Relaxed structures: C2/c Y2MoO6(010) on R-3c Al2O3(11-23)

1 cell of Y2MoO6(010) on 2 of Al2O3(11-23), with [001] along [01-1-1]; the film is strained by +2.7% and −4.5% in the plane and +0.9% along its normal. The learned potential PET-MAD placed the film on the substrate, for up to three pairs of terminations. DFT then relaxed up to 6 Å on each side of the interface, with the rest of the substrate held and the rest of the film rigid, and the same atoms of each slab alone.

The interface (64 Al, 16 Mo, 192 O and 32 Y atoms), relaxed in r2SCAN+rVV10:
304
Lattice="5.1145 0 0 -0.7048 15.8492 0 0 0 51.84" pbc="T T F"
Al 4.416 0.338 6.672
O 2.74 0.616 6.682
Al 1.506 8.262 6.672
O -0.17 8.541 6.682
O 3.431 3.357 6.842
O 0.522 11.281 6.842
O 4.097 5.739 6.866
O 1.187 13.664 6.866
O 1.076 3.881 6.953
Al 2.481 4.957 7.026
O 3.28 11.805 6.953
Al -0.429 12.882 7.026
O 1.599 6.601 7.099
O 3.804 14.526 7.099
O 0.41 1.463 7.179
Al 2.046 2.3 7.166
O 2.614 9.388 7.179
Al 4.251 10.224 7.166
Al 4.71 4.222 7.857
Al 4.776 6.993 7.88
Al 1.8 12.147 7.857
Al 1.866 14.917 7.88
O 2.776 4.918 8.85
O -0.134 12.842 8.85
Al 0.255 1.388 9.04
O 2.009 2.165 9.008
O 3.492 7.645 8.988
Al 2.459 9.313 9.04
O 4.213 10.089 9.008
O 0.582 15.57 8.988
O 3.901 0.231 9.113
O 0.991 8.155 9.113
O 0.283 5.72 9.154
Al 2.025 6.515 9.233
O 2.488 13.644 9.154
Al 4.23 14.44 9.233
O 4.568 3.009 9.327
O 1.658 10.933 9.327
Al 2.791 3.528 9.995
Al -0.119 11.452 9.995
Al 2.469 0.737 10.224
Al 4.674 8.662 10.224
O 0.639 1.24 10.889
O 2.844 9.165 10.889
O 1.324 4.016 11.046
Al 0.209 5.634 11.047
O 1.999 6.443 11.046
O 3.529 11.941 11.046
Al 2.414 13.559 11.047
O 4.204 14.368 11.046
O 3.206 2.07 11.28
Al -0.119 2.879 11.28
O 3.881 4.497 11.28
O 0.296 9.994 11.28
Al 2.086 10.804 11.28
O 0.971 12.421 11.28
O 4.556 7.27 11.45
O 1.647 15.195 11.45
Al 2.766 7.768 12.087
Al -0.143 15.693 12.087
Al 2.439 5.013 12.32
Al -0.471 12.938 12.32
O 0.649 5.512 12.958
O 2.853 13.436 12.958
O 4.233 0.361 13.127
Al 3.119 1.978 13.128
O 4.909 2.788 13.127
O 1.324 8.285 13.127
Al 0.209 9.903 13.128
O 1.999 10.712 13.127
O 1.676 0.841 13.361
O 3.206 6.339 13.361
Al -0.119 7.148 13.36
O 3.881 8.766 13.361
O 0.296 14.263 13.361
Al 2.086 15.073 13.36
O 2.352 3.615 13.53
O 4.556 11.539 13.53
Al 0.561 4.113 14.168
Al 2.766 12.037 14.168
Al 0.234 1.358 14.401
Al 2.439 9.283 14.401
O 3.558 1.856 15.039
O 0.649 9.781 15.039
O 4.233 4.63 15.208
Al 3.119 6.247 15.208
O -0.206 7.057 15.208
O 1.324 12.554 15.208
Al 0.209 14.172 15.208
O 1.999 14.981 15.208
O 1.001 2.683 15.442
Al 2.791 3.493 15.441
O 1.676 5.11 15.442
O 3.206 10.608 15.442
Al -0.119 11.417 15.441
O 3.881 13.035 15.442
O 2.351 7.884 15.611
O -0.558 15.808 15.611
Al 3.471 0.457 16.249
Al 0.561 8.382 16.249
Al 0.234 5.627 16.481
Al 2.439 13.552 16.481
O 3.558 6.125 17.119
O 0.649 14.05 17.119
O 2.029 0.974 17.288
Al 0.914 2.592 17.289
O 2.704 3.401 17.288
O 4.234 8.899 17.288
Al 3.119 10.516 17.289
O -0.206 11.326 17.288
O 4.581 1.464 17.534
O 1.017 6.949 17.524
O 1.674 9.376 17.534
O 3.206 14.892 17.522
Al -0.116 15.692 17.511
Al 2.801 7.775 17.55
O 0.154 4.221 17.683
O 2.36 12.15 17.672
Al 3.465 4.728 18.334
Al 0.562 12.63 18.312
Al 3.132 1.973 18.603
Al 0.221 9.873 18.599
O 1.358 2.462 19.241
O 3.565 10.405 19.222
O 2.05 5.268 19.391
Al 0.952 6.893 19.37
O 2.716 7.708 19.422
O 4.251 13.177 19.364
Al 3.134 14.841 19.375
O -0.212 15.616 19.353
Al 0.587 4.112 19.531
O 1.72 13.678 19.532
O 3.906 3.301 19.622
O 4.625 5.752 19.558
O 1.023 11.219 19.583
Al 2.784 12.034 19.565
O 3.02 0.622 19.848
O 0.126 8.465 19.789
Al 1.181 1.077 20.487
Al 0.334 14.202 20.544
Al 3.258 6.328 20.601
Al 3.438 9.165 20.613
O 0.536 3.999 21.307
O 3.582 14.669 21.267
O 1.376 6.744 21.369
O 2.67 11.945 21.414
Al 4.05 3.185 21.517
O 1.96 9.453 21.541
Al 1.013 11.077 21.46
O 4.936 1.503 21.551
Al 0.517 8.407 21.669
O -0.437 10.006 21.727
O 0.981 15.491 21.666
Al 3.442 0.422 21.806
O 3.924 7.526 21.807
O 0.314 12.813 21.77
O 3.24 4.94 21.885
Al 1.504 5.119 22.098
Al 3.724 13.103 22.079
O 2.743 2.168 22.263
O 0.314 8.226 23.646
O 2.557 15.78 23.619
O 4.922 3.565 23.713
O 1.488 5.537 23.812
O 1.33 10.702 23.837
O 3.901 13.436 23.766
Y 0.542 14.912 23.834
Y 3.446 6.914 23.918
Y 3.57 1.857 24.411
Y 2.955 11.922 24.813
Mo 0.821 9.364 24.943
O 0.388 0.749 25.095
Mo 0.646 4.371 25.088
O 2.444 8.562 25.309
O 1.969 3.068 25.475
O 4.315 5.46 25.57
O 4.613 10.697 25.629
O 1.47 13.435 25.661
O -0.149 8.32 26.204
O 4.756 2.9 26.31
O 1.703 5.431 26.281
O 2.617 0.72 26.408
O 1.823 10.928 26.534
O 4.089 13.032 26.527
Mo 0.97 1.441 26.798
Mo 0.484 12.186 27.077
Y 2.724 14.662 27.231
Y 3.117 4.15 27.417
Y 3.414 9.459 27.434
Y 0.651 6.78 27.639
O 0.192 0.157 27.791
O 1.502 2.618 28.086
O -0.152 11.001 28.267
O 1.152 13.393 28.266
O 1.982 8.258 28.523
O 4.484 5.324 28.595
O 4.514 8.21 28.947
O 1.941 5.377 28.965
O 2.717 0.141 29.101
O 3.749 13.421 29.099
O 4.106 2.568 29.312
O 2.357 10.993 29.308
Y 3.234 6.782 29.944
Y 0.606 4.132 30.061
Y 0.746 9.43 30.062
Y 0.322 14.705 30.23
Mo 3.323 1.308 30.318
Mo 3.138 12.254 30.313
O 2.085 2.454 31.005
O 4.377 11.11 31.003
O 4.734 0.574 31.189
O 1.727 12.987 31.185
O 4.587 5.627 31.362
O 1.879 7.935 31.364
O 2.229 0.011 31.672
O 4.235 13.551 31.671
O 2.079 5.057 31.847
O 4.385 8.508 31.846
O 4.731 3.185 32.031
O 1.732 10.379 32.03
Mo 3.49 4.328 32.719
Mo 2.972 9.234 32.718
Y 0.674 6.779 32.804
Y 1.096 1.506 32.972
Y 0.253 12.057 32.969
Y 2.88 14.707 33.088
O 2.709 3.066 33.725
O 3.752 10.496 33.724
O 4.101 5.496 33.932
O 2.365 8.065 33.933
O 4.851 0.302 34.108
O 1.614 13.261 34.106
O 2.295 0.301 34.467
O 4.172 13.261 34.47
O 1.544 5.496 34.641
O -0.193 8.066 34.642
O 0.152 3.068 34.849
O 1.196 10.493 34.854
Y 0.324 14.706 35.485
Y 3.655 1.506 35.604
Y 2.811 12.056 35.602
Y 3.232 6.781 35.771
Mo 0.933 4.329 35.855
Mo 0.413 9.233 35.859
O 2.172 3.185 36.545
O 4.29 10.379 36.547
O 4.637 5.062 36.727
O 1.825 8.499 36.73
O 4.788 0.01 36.905
O 1.677 13.552 36.904
O 2.03 5.626 37.212
O 4.434 7.936 37.213
O 2.181 0.583 37.388
O 4.284 12.982 37.389
O 4.642 2.454 37.572
O 1.821 11.11 37.572
Mo 0.767 1.309 38.26
Mo 0.58 12.252 38.261
Y 2.879 14.704 38.346
Y 3.163 4.133 38.511
Y 3.301 9.431 38.514
Y 0.675 6.783 38.63
O 1.548 2.572 39.265
O -0.201 10.991 39.267
O 0.16 0.141 39.474
O 1.191 13.421 39.474
O 4.524 5.336 39.647
O 1.942 8.227 39.649
O 1.967 5.33 40.026
O 4.5 8.232 40.023
O 2.703 0.123 40.249
O 3.761 13.441 40.248
O 4.098 2.59 40.393
O 2.365 10.974 40.392
Y 3.233 6.781 41.039
Y 0.593 4.152 41.158
Y 0.756 9.41 41.16
Mo 3.307 1.351 41.398
Mo 3.156 12.214 41.396
Y 0.322 14.707 41.363
O 4.425 11.093 42.048
O 2.043 2.477 42.051
O 4.725 0.561 42.21
O 1.74 13.005 42.212
O 4.581 5.599 42.421
O 1.892 7.969 42.422
O 2.209 0.055 42.88
O 4.258 13.511 42.88
O 2.073 5.184 43.015
O 4.398 8.384 43.014
O 4.615 3.109 43.158
O 1.854 10.457 43.156
Y 0.678 6.782 43.786
Mo 3.446 4.317 43.883
Mo 3.022 9.246 43.882
Y 0.915 1.526 43.98
Y 0.438 12.039 43.976
Y 2.88 14.707 44.153
O 2.442 3.198 44.81
O 4.024 10.367 44.808
O 4.264 5.363 45.035
O 2.205 8.2 45.035
O 4.817 0.307 45.064
O 1.641 13.265 45.065

The strained slab of C2/c Y2MoO6(010) alone (16 Mo, 96 O and 32 Y atoms), relaxed in r2SCAN+rVV10:
144
Lattice="5.1145 0 0 -0.7048 15.8492 0 0 0 34.56" pbc="T T F"
O 2.345 0.369 6.526
O 4.307 13.305 6.524
O 1.807 5.431 6.557
O -0.264 8.241 6.557
O -0.012 3.271 6.781
O 1.554 10.401 6.781
Y 0.418 14.76 7.421
Y 3.566 1.589 7.58
Y 3.091 12.083 7.58
Mo 0.992 4.385 7.708
Mo 0.551 9.287 7.708
Y 3.329 6.836 7.781
O 2.16 3.165 8.427
O 4.497 10.506 8.428
O 4.729 5.254 8.573
O 1.93 8.418 8.572
O 4.862 0.115 8.692
O 1.794 13.556 8.692
O 2.121 5.647 9.159
O 4.538 8.025 9.159
O 2.262 0.607 9.362
O 4.394 13.064 9.361
O 4.692 2.527 9.521
O 1.964 11.144 9.521
Mo 0.845 1.4 10.172
Mo 0.696 12.269 10.171
Y 2.976 14.759 10.197
Y 3.246 4.199 10.414
Y 3.411 9.47 10.414
Y 0.771 6.835 10.528
O 1.636 2.642 11.18
O -0.095 11.028 11.179
O 0.237 0.175 11.32
O 1.305 13.493 11.32
O 4.62 5.381 11.547
O 2.038 8.287 11.548
O 2.064 5.388 11.933
O 4.593 8.281 11.933
O 2.812 0.194 12.093
O 3.844 13.474 12.092
O 4.201 2.621 12.305
O 2.453 11.046 12.3
Y 3.329 6.834 12.936
Y 0.701 4.184 13.053
Y 0.842 9.483 13.055
Y 0.418 14.758 13.222
Mo 3.419 1.361 13.31
Mo 3.234 12.306 13.306
O 2.18 2.507 13.997
O 4.473 11.162 13.995
O 4.83 0.627 14.181
O 1.823 13.039 14.177
O 4.683 5.68 14.354
O 1.974 7.987 14.356
O 2.324 0.064 14.664
O 4.331 13.604 14.663
O 2.175 5.11 14.84
O 4.481 8.561 14.839
O 4.827 3.238 15.023
O 1.828 10.431 15.022
Mo 3.586 4.381 15.712
Mo 3.068 9.287 15.711
Y 0.77 6.832 15.796
Y 1.192 1.559 15.965
Y 0.349 12.11 15.962
Y 2.976 14.76 16.081
O 2.804 3.119 16.718
O 3.848 10.549 16.716
O 4.197 5.549 16.925
O 2.461 8.118 16.925
O 4.947 0.355 17.1
O 1.71 13.313 17.098
O 2.391 0.354 17.459
O 4.268 13.313 17.462
O 1.64 5.549 17.633
O -0.097 8.119 17.635
O 0.248 3.121 17.842
O 1.292 10.545 17.846
Y 0.42 14.759 18.478
Y 3.751 1.558 18.596
Y 2.906 12.109 18.595
Mo 1.029 4.382 18.847
Y 3.328 6.834 18.764
Mo 0.509 9.285 18.852
O 2.268 3.238 19.537
O 4.385 10.432 19.539
O 4.733 5.115 19.719
O 1.92 8.552 19.723
O 4.884 0.063 19.898
O 1.773 13.605 19.896
O 2.126 5.679 20.205
O 4.529 7.989 20.206
O 2.276 0.636 20.381
O 4.379 13.034 20.381
O 4.737 2.507 20.564
O 1.917 11.163 20.565
Mo 0.863 1.362 21.252
Mo 0.676 12.305 21.253
Y 2.975 14.757 21.338
Y 3.258 4.185 21.503
Y 3.397 9.484 21.506
Y 0.771 6.836 21.622
O 1.643 2.625 22.258
O -0.105 11.044 22.259
O 0.256 0.194 22.467
O 1.287 13.474 22.466
O 4.62 5.389 22.64
O 2.038 8.279 22.642
O 2.063 5.383 23.018
O 4.596 8.284 23.016
O 2.799 0.176 23.242
O 3.857 13.493 23.241
O 4.194 2.643 23.386
O 2.46 11.027 23.384
Y 3.329 6.834 24.032
Y 0.689 4.205 24.151
Y 0.852 9.463 24.153
Mo 3.403 1.403 24.391
Mo 3.252 12.267 24.388
Y 0.418 14.759 24.356
O 2.138 2.53 25.044
O 4.521 11.146 25.041
O 4.821 0.614 25.203
O 1.836 13.058 25.204
O 4.677 5.652 25.414
O 1.987 8.021 25.415
O 2.305 0.108 25.873
O 4.354 13.564 25.873
O 2.169 5.237 26.007
O 4.494 8.437 26.007
O 1.95 10.509 26.148
O 4.711 3.162 26.151
Y 0.773 6.835 26.779
Mo 3.542 4.37 26.876
Mo 3.118 9.299 26.874
Y 1.011 1.579 26.972
Y 0.533 12.092 26.968
Y 2.976 14.759 27.145
O 2.538 3.251 27.802
O 4.12 10.42 27.801
O 4.36 5.416 28.027
O 2.301 8.253 28.028
O 4.913 0.36 28.056
O 1.736 13.318 28.058

The interface (64 Al, 16 Mo, 192 O and 32 Y atoms), relaxed in r2SCAN+rVV10:
304
Lattice="5.1145 0 0 -0.7048 15.8492 0 0 0 51.84" pbc="T T F"
Al 4.416 0.338 6.599
O 2.74 0.616 6.609
Al 1.506 8.262 6.599
O -0.17 8.541 6.609
O 3.431 3.357 6.769
O 4.097 5.739 6.794
O 0.522 11.281 6.769
O 1.187 13.664 6.794
O 1.076 3.881 6.88
O 3.28 11.805 6.88
Al 2.481 4.957 6.953
O 1.599 6.601 7.026
Al -0.429 12.882 6.953
O 3.804 14.526 7.026
O 0.41 1.463 7.106
Al 2.046 2.3 7.094
O 2.614 9.388 7.106
Al 4.251 10.224 7.094
Al 4.71 4.222 7.784
Al 4.776 6.993 7.807
Al 1.8 12.147 7.784
Al 1.866 14.917 7.807
O 2.776 4.918 8.777
O -0.134 12.842 8.777
O 2.009 2.165 8.936
O 3.492 7.645 8.915
O 4.213 10.089 8.936
O 0.582 15.57 8.915
O 3.901 0.231 9.04
Al 0.255 1.388 8.967
O 0.991 8.155 9.04
Al 2.459 9.313 8.967
O 0.283 5.72 9.081
O 2.488 13.644 9.081
Al 2.025 6.515 9.16
Al 4.23 14.44 9.16
O 4.568 3.009 9.254
O 1.658 10.933 9.254
Al 2.791 3.528 9.922
Al -0.119 11.452 9.922
Al 2.469 0.737 10.151
Al 4.674 8.662 10.151
O 0.639 1.24 10.816
O 2.844 9.165 10.816
O 1.324 4.016 10.974
Al 0.209 5.634 10.974
O 1.999 6.443 10.974
O 3.529 11.941 10.974
Al 2.414 13.559 10.974
O 4.204 14.368 10.974
O 3.206 2.07 11.208
Al -0.119 2.879 11.207
O 3.881 4.497 11.208
O 0.296 9.994 11.208
Al 2.086 10.804 11.207
O 0.971 12.421 11.208
O 4.556 7.27 11.377
O 1.647 15.195 11.377
Al 2.766 7.768 12.015
Al -0.143 15.693 12.015
Al 2.439 5.013 12.247
Al -0.471 12.938 12.247
O 0.649 5.512 12.885
O 2.853 13.436 12.885
O 4.233 0.361 13.054
Al 3.119 1.978 13.055
O 4.909 2.788 13.054
O 1.324 8.285 13.054
Al 0.209 9.903 13.055
O 1.999 10.712 13.054
O 1.676 0.841 13.288
O 3.206 6.339 13.288
Al -0.119 7.148 13.288
O 3.881 8.766 13.288
O 0.296 14.263 13.288
Al 2.086 15.073 13.288
O 2.352 3.615 13.457
O 4.556 11.539 13.457
Al 0.561 4.113 14.095
Al 2.766 12.037 14.095
Al 0.234 1.358 14.328
Al 2.439 9.283 14.328
O 3.558 1.856 14.966
O 0.649 9.781 14.966
O 4.233 4.63 15.135
Al 3.119 6.247 15.136
O -0.206 7.057 15.135
O 1.324 12.554 15.135
Al 0.209 14.172 15.136
O 1.999 14.981 15.135
O 1.001 2.683 15.369
Al 2.791 3.493 15.368
O 1.676 5.11 15.369
O 3.206 10.608 15.369
Al -0.119 11.417 15.368
O 3.881 13.035 15.369
O 2.351 7.884 15.538
O -0.558 15.808 15.538
Al 3.471 0.457 16.176
Al 0.561 8.382 16.176
Al 0.234 5.627 16.409
Al 2.439 13.552 16.409
O 3.558 6.125 17.046
O 0.649 14.05 17.046
O 2.029 0.974 17.215
Al 0.914 2.592 17.216
O 2.704 3.401 17.215
O 4.234 8.899 17.215
Al 3.119 10.516 17.216
O -0.206 11.326 17.215
O 4.584 1.456 17.454
O 1.016 6.953 17.455
Al 2.798 7.772 17.486
O 1.671 9.38 17.464
O 3.216 14.876 17.457
Al -0.11 15.702 17.474
O 0.162 4.225 17.602
O 2.359 12.151 17.611
Al 0.548 12.638 18.247
Al 3.467 4.73 18.253
Al 3.126 1.949 18.507
Al 0.202 9.856 18.523
O 1.369 2.474 19.179
O 3.552 10.384 19.16
O 2.053 5.261 19.31
Al 0.957 6.884 19.305
O 4.252 13.166 19.337
Al 3.139 14.83 19.294
O -0.191 15.65 19.329
O 2.713 7.7 19.357
O 3.93 3.283 19.484
Al 0.6 4.126 19.455
O 4.62 5.747 19.483
O 0.977 11.219 19.506
Al 2.769 12.012 19.464
O 1.698 13.672 19.493
O 3.074 0.588 19.747
O 0.126 8.467 19.729
Al 0.308 14.267 20.492
Al 1.286 1.247 20.603
Al 3.271 6.323 20.569
Al 3.429 9.122 20.582
O 3.602 14.665 21.193
Al 3.944 3.185 21.296
O 0.473 4.023 21.252
O 1.374 6.718 21.285
Al 0.997 11.04 21.345
O 2.624 11.905 21.262
O 1.928 9.44 21.477
Al 3.493 0.446 21.644
O 4.927 1.569 21.62
Al 0.5 8.354 21.604
O 3.933 7.52 21.747
O -0.442 10.005 21.728
O 1.032 15.453 21.654
O 2.562 2.088 21.77
O 3.201 4.828 21.756
O 0.262 12.835 21.945
Al 1.5 5.12 22.037
Al 3.617 13.079 21.972
O 3.435 0.066 23.472
O 0.381 8.07 23.601
O 3.061 13.335 23.579
Y 1.157 14.575 23.684
O 0.174 3.554 23.773
O 1.713 5.524 23.788
O 1.636 10.439 23.958
Y 4.175 1.712 24.404
Y 3.674 6.708 24.474
Mo 0.918 9.127 24.907
Y 3.205 11.736 24.879
O 0.779 0.435 25.146
Mo 1.157 4.242 25.076
O 2.479 2.972 25.39
O 2.419 8.297 25.558
O -0.35 10.335 25.614
O -0.224 5.204 25.849
O 1.835 13.295 25.876
O -0.182 7.872 26.11
O 2.356 5.436 26.157
O 0.129 2.651 26.3
O 3.067 0.551 26.389
O 4.494 12.871 26.46
O 2.118 10.865 26.646
Mo 1.398 1.195 26.804
Mo 0.862 12.115 27.226
Y 3.142 14.509 27.285
Y 3.576 3.968 27.445
Y 3.707 9.251 27.468
Y 1.027 6.595 27.58
O -0.067 15.795 27.857
O 1.944 2.418 28.049
O 0.145 10.843 28.277
O 1.555 13.263 28.432
O -0.217 5.164 28.642
O 2.315 8.062 28.573
O 2.346 5.178 28.938
O -0.234 8.049 28.943
O 4.131 13.254 29.115
O 2.395 15.823 29.117
O 4.488 2.401 29.328
O 2.74 10.826 29.324
Y 3.617 6.614 29.96
Y 0.989 3.964 30.077
Y 1.129 9.263 30.078
Y 0.705 14.538 30.246
Mo 3.706 1.141 30.334
Mo 3.521 12.086 30.329
O 2.468 2.287 31.021
O -0.354 10.942 31.019
O 0.002 0.407 31.205
O 2.11 12.819 31.201
O -0.145 5.46 31.378
O 2.261 7.767 31.38
O -0.497 13.383 31.687
O 1.907 15.693 31.688
O 2.462 4.89 31.863
O -0.346 8.341 31.863
O -0.001 3.018 32.047
O 2.115 10.211 32.046
Mo 3.873 4.16 32.736
Mo 3.355 9.067 32.734
Y 1.057 6.612 32.82
Y 1.479 1.339 32.988
Y 0.636 11.89 32.986
Y 3.263 14.54 33.104
O 3.091 2.899 33.741
O 4.135 10.329 33.74
O 4.484 5.329 33.949
O 2.748 7.898 33.949
O 0.12 0.135 34.124
O 1.997 13.094 34.122
O 2.678 0.134 34.483
O -0.56 13.093 34.486
O 1.927 5.329 34.657
O 0.19 7.899 34.658
O 0.535 2.901 34.865
O 1.579 10.325 34.87
Y 0.707 14.539 35.502
Y 4.038 1.338 35.62
Y 3.193 11.889 35.618
Y 3.615 6.614 35.787
Mo 1.316 4.162 35.871
Mo 0.796 9.065 35.875
O 2.555 3.018 36.561
O -0.442 10.212 36.563
O -0.095 4.895 36.743
O 2.207 8.332 36.746
O 2.06 13.385 36.92
O -0.648 15.692 36.921
O 2.413 5.459 37.228
O -0.298 7.769 37.229
O 2.563 0.416 37.404
O -0.448 12.814 37.405
O -0.09 2.287 37.587
O 2.204 10.943 37.588
Mo 1.15 1.142 38.276
Mo 0.963 12.085 38.277
Y 3.262 14.537 38.362
Y 3.546 3.965 38.527
Y 3.684 9.264 38.53
Y 1.058 6.615 38.646
O 1.93 2.405 39.281
O 0.182 10.824 39.283
O 1.574 13.254 39.49
O -0.162 15.823 39.491
O -0.208 5.169 39.663
O 2.325 8.059 39.665
O 2.343 5.15 40.042
O -0.237 8.062 40.019
O 4.128 13.267 40.217
O 2.425 15.82 40.255
O 4.505 2.387 40.412
O 2.719 10.807 40.46
Y 3.607 6.614 41.048
Y 0.979 3.936 41.149
Y 1.09 9.231 41.197
Y 0.779 14.542 41.322
Mo 3.749 1.147 41.45
Mo 3.539 12.075 41.418
O 2.451 2.283 42.049
O 0.074 0.317 42.219
O -0.427 10.84 42.175
O 2.205 12.816 42.338
O 4.831 5.263 42.418
O 2.125 7.694 42.41
O -0.335 13.321 42.724
O 4.596 8.024 42.924
O 2.004 15.708 42.89
O 4.938 2.795 43.146
O 2.339 4.899 43.072
O 2.052 10.126 43.364
Y 0.905 6.492 43.786
Y 1.378 1.328 43.938
Mo 3.772 4.043 43.857
Mo 3.212 8.84 43.901
Y 0.301 11.677 44.141
Y 3.539 14.46 44.153
O 2.829 2.901 44.832
O 4.353 9.776 44.869
O 4.59 5.064 45.026
O 2.422 7.749 45.04
O 3.883 12.625 45.127
O -0.286 15.784 45.079

The strained slab of C2/c Y2MoO6(010) alone (16 Mo, 96 O and 32 Y atoms), relaxed in r2SCAN+rVV10:
144
Lattice="5.1145 0 0 -0.7048 15.8492 0 0 0 35.84" pbc="T T F"
O 2.028 5.106 7.217
O -0.121 7.768 7.201
O 1.232 12.613 7.156
O 2.312 15.746 7.198
O 0.286 2.923 7.41
O 1.799 9.804 7.371
Y 2.845 11.719 8.052
Y 0.949 14.475 8.088
Y 3.931 1.353 8.288
Mo 0.655 8.871 8.335
Mo 1.215 4.079 8.382
Y 3.458 6.535 8.434
O 4.604 10.15 8.869
O 2.399 2.843 9.095
O -0.219 4.941 9.154
O 2.039 8.058 9.318
O -0.541 15.755 9.349
O 2.237 13.362 9.497
O 2.276 5.307 9.82
O 4.676 7.723 9.823
O -0.327 12.874 9.887
O 2.638 0.361 10.024
O 2.146 10.889 10.048
O 5.009 2.317 10.179
Mo 1.197 1.188 10.789
Mo 0.995 12.114 10.808
Y 3.345 14.58 10.896
Y 3.648 9.268 11.022
Y 3.534 3.975 11.071
Y 1.051 6.657 11.178
O 1.946 2.435 11.827
O 0.165 10.847 11.757
O 0.577 0.01 11.979
O 1.59 13.306 12.01
O -0.212 5.183 12.184
O 2.321 8.099 12.211
O 2.353 5.209 12.581
O -0.239 8.109 12.562
O 3.107 0.006 12.734
O 4.14 13.286 12.733
O 4.497 2.433 12.946
O 2.748 10.858 12.942
Y 3.625 6.647 13.578
Y 0.997 3.997 13.695
Y 1.137 9.295 13.696
Mo 3.529 12.119 13.947
Y 0.713 14.57 13.863
Mo 3.714 1.173 13.952
O 2.476 2.32 14.639
O -0.346 10.975 14.637
O 0.011 0.439 14.822
O 2.118 12.852 14.819
O -0.137 5.492 14.996
O 2.27 7.8 14.998
O -0.489 13.416 15.305
O 1.915 15.726 15.306
O 2.47 4.922 15.481
O -0.338 8.373 15.48
O 0.007 3.051 15.664
O 2.123 10.244 15.664
Mo 3.881 4.193 16.353
Y 1.065 6.645 16.438
Mo 3.363 9.099 16.352
Y 1.487 1.372 16.606
Y 0.644 11.922 16.603
Y 3.271 14.572 16.722
O 3.1 2.932 17.359
O 4.143 10.362 17.358
O 4.492 5.362 17.566
O 2.756 7.931 17.567
O 0.128 0.167 17.742
O 2.005 13.126 17.74
O 2.686 0.166 18.101
O -0.551 13.126 18.104
O 1.935 5.361 18.275
O 0.198 7.931 18.276
O 0.543 2.933 18.483
O 1.587 10.358 18.488
Y 0.715 14.571 19.119
Y 4.046 1.371 19.238
Y 3.201 11.921 19.236
Y 3.623 6.646 19.405
Mo 1.324 4.194 19.489
Mo 0.804 9.098 19.493
O 2.563 3.05 20.179
O -0.434 10.244 20.18
O -0.087 4.927 20.361
O 2.215 8.364 20.364
O 2.068 13.417 20.538
O -0.64 15.724 20.539
O 2.421 5.491 20.846
O -0.29 7.801 20.847
O 2.571 0.449 21.022
O -0.44 12.847 21.023
O -0.082 2.319 21.205
O 2.212 10.975 21.206
Mo 1.158 1.174 21.894
Mo 0.971 12.117 21.895
Y 3.27 14.569 21.98
Y 3.554 3.998 22.145
Y 3.692 9.296 22.148
Y 1.066 6.648 22.264
O 1.939 2.437 22.899
O 0.19 10.856 22.901
O 0.551 0.006 23.108
O 1.582 13.286 23.108
O -0.2 5.201 23.281
O 2.333 8.092 23.283
O -0.228 8.095 23.637
O 2.351 5.182 23.66
O 4.136 13.299 23.835
O 3.138 0.003 23.873
O 4.513 2.419 24.03
O 2.727 10.84 24.078
Y 3.615 6.647 24.666
Y 0.987 3.968 24.767
Y 1.099 9.263 24.815
Y 0.787 14.575 24.94
Mo 3.547 12.108 25.036
Mo 3.757 1.179 25.067
O 2.459 2.315 25.667
O 0.083 0.349 25.837
O -0.419 10.872 25.793
O 4.839 5.295 26.036
O 2.133 7.727 26.028
O 2.213 12.848 25.956
O -0.327 13.353 26.341
O 4.604 8.056 26.541
O 2.012 15.74 26.508
O 2.347 4.931 26.69
O 4.946 2.827 26.764
O 2.06 10.159 26.982
Y 0.914 6.524 27.404
Mo 3.78 4.075 27.475
Mo 3.22 8.872 27.519
Y 1.386 1.361 27.555
Y 0.309 11.709 27.759
Y 3.547 14.492 27.77
O 2.837 2.933 28.45
O 4.361 9.809 28.487
O 4.598 5.097 28.644
O 2.43 7.782 28.658
O 3.891 12.658 28.745
O -0.278 15.816 28.697
